Relaxed surfaces of SnMgAg3 (P21/m)

Miller indices refer to the conventional cell with roughly a = 5.2 Å, b = 4.8 Å, c = 8.0 Å, beta = 109.1°. A slab's termination, or an adsorbate's site, needn't be the most stable one. Unless it was free, the lattice is the bulk crystal's, which may come from another functional.

A (20-1) slab (24 Ag, 8 Mg and 8 Sn atoms), relaxed in r2SCAN:
40
Lattice="4.8269 0 0 0 15.1253 0 0 0 23.0104" pbc="T T F"
Sn 3.62 9.837 7.311
Mg 3.62 12.961 7.376
Ag 3.62 0.74 7.46
Ag 3.62 3.793 7.501
Ag 3.62 6.839 7.47
Mg 1.207 2.197 7.763
Sn 1.207 5.361 7.833
Ag 1.207 8.367 7.988
Ag 1.207 11.338 7.951
Ag 1.207 14.416 7.961
Ag 3.62 8.394 9.899
Ag 3.62 11.357 9.883
Ag 3.62 14.404 9.948
Sn 3.62 2.258 9.967
Mg 3.62 5.405 9.966
Ag 1.207 3.843 10.488
Ag 1.207 6.881 10.493
Mg 1.207 9.832 10.477
Sn 1.207 12.932 10.463
Ag 1.207 0.788 10.624
Ag 3.62 6.902 12.387
Ag 3.62 0.809 12.518
Ag 3.62 3.847 12.522
Sn 3.62 9.883 12.548
Mg 3.62 12.984 12.534
Mg 1.207 2.285 13.044
Sn 1.207 5.432 13.043
Ag 1.207 8.411 13.063
Ag 1.207 11.458 13.128
Ag 1.207 14.421 13.111
Ag 3.62 8.4 15.05
Ag 3.62 14.448 15.022
Ag 3.62 11.478 15.059
Sn 3.62 2.329 15.178
Mg 3.62 5.492 15.247
Ag 1.207 0.85 15.54
Ag 1.207 3.897 15.51
Ag 1.207 6.95 15.55
Mg 1.207 9.854 15.634
Sn 1.207 12.979 15.7

A (010) slab (18 Ag, 6 Mg and 6 Sn atoms), relaxed in r2SCAN:
30
Lattice="5.1602 0 0 2.5055 7.5623 0 0 0 26.4671" pbc="T T F"
Sn 2.195 5.331 7.044
Mg 2.22 2.203 7.057
Ag 4.747 0.721 7.222
Ag 4.738 3.79 7.19
Ag 4.72 6.832 7.204
Ag 2.953 0.748 9.613
Sn 5.514 2.235 9.554
Ag 2.939 3.842 9.6
Mg 5.504 5.382 9.567
Ag 2.929 6.775 9.629
Ag 4.738 0.742 12.008
Mg 2.238 2.188 12.024
Ag 4.725 3.765 11.97
Ag 4.716 6.847 12.014
Sn 2.2 5.309 12.084
Sn 5.465 2.254 14.384
Mg 5.427 5.374 14.443
Ag 2.949 0.715 14.453
Ag 2.94 3.797 14.497
Ag 2.928 6.82 14.46
Ag 4.737 0.788 16.838
Mg 2.162 2.18 16.9
Ag 4.726 3.721 16.867
Sn 2.152 5.327 16.913
Ag 4.713 6.815 16.855
Ag 2.919 6.841 19.245
Ag 2.946 0.73 19.264
Ag 2.928 3.772 19.277
Sn 5.471 2.232 19.423
Mg 5.445 5.36 19.411

A (10-1) slab (18 Ag, 6 Mg and 6 Sn atoms), relaxed in r2SCAN:
30
Lattice="4.8269 0 0 0 7.9665 0 0 0 28.2983" pbc="T T F"
Sn 3.62 2.269 7.249
Ag 1.207 0.713 7.626
Mg 3.62 5.166 8.239
Ag 1.207 3.507 8.385
Ag 3.62 7.936 9.013
Ag 1.207 6.346 9.308
Ag 3.62 2.892 10.125
Mg 1.207 1.195 10.297
Ag 3.62 5.83 11.064
Sn 1.207 4.175 11.308
Sn 3.62 0.621 12.095
Ag 1.207 6.953 12.351
Mg 3.62 3.577 13.102
Ag 1.207 1.843 13.335
Ag 3.62 6.337 14.023
Ag 1.207 4.727 14.275
Ag 3.62 1.255 14.963
Mg 1.207 7.488 15.196
Ag 3.62 4.111 15.948
Sn 1.207 2.477 16.203
Sn 3.62 6.889 16.99
Ag 1.207 5.234 17.234
Mg 3.62 1.903 18.002
Ag 1.207 0.206 18.174
Ag 3.62 4.718 18.991
Ag 1.207 3.128 19.285
Ag 3.62 7.557 19.914
Mg 1.207 5.899 20.06
Ag 3.62 2.384 20.673
Sn 1.207 0.828 21.05

A (001) slab (24 Ag, 8 Mg and 8 Sn atoms), relaxed in r2SCAN:
40
Lattice="4.8269 0 0 0 10.3203 0 0 0 29.5469" pbc="T T F"
Ag 3.62 2.3 7.535
Ag 1.207 0.709 7.621
Sn 3.62 5.001 8.639
Sn 3.62 9.947 8.594
Mg 1.207 3.198 8.794
Mg 1.207 8.214 8.89
Ag 1.207 5.687 10.133
Ag 3.62 7.377 10.236
Ag 1.207 0.518 10.447
Ag 3.62 2.143 10.352
Ag 3.62 4.727 11.625
Ag 1.207 3.102 11.687
Ag 1.207 8.124 11.75
Ag 3.62 9.866 11.68
Mg 3.62 2.194 13.152
Sn 1.207 5.55 13.225
Mg 3.62 7.397 13.185
Sn 1.207 0.305 13.309
Ag 3.62 4.709 14.647
Ag 1.207 2.987 14.751
Ag 3.62 9.839 14.795
Ag 1.207 8.117 14.9
Sn 3.62 2.201 16.238
Sn 3.62 7.276 16.322
Mg 1.207 0.312 16.395
Mg 1.207 5.429 16.362
Ag 3.62 4.701 17.797
Ag 1.207 2.96 17.867
Ag 1.207 8.099 17.922
Ag 3.62 9.724 17.86
Ag 3.62 1.987 19.1
Ag 1.207 0.362 19.195
Ag 1.207 5.449 19.311
Ag 3.62 7.139 19.414
Mg 3.62 4.612 20.657
Mg 3.62 9.628 20.753
Sn 1.207 7.825 20.908
Sn 1.207 2.879 20.953
Ag 3.62 1.797 21.926
Ag 1.207 0.205 22.012
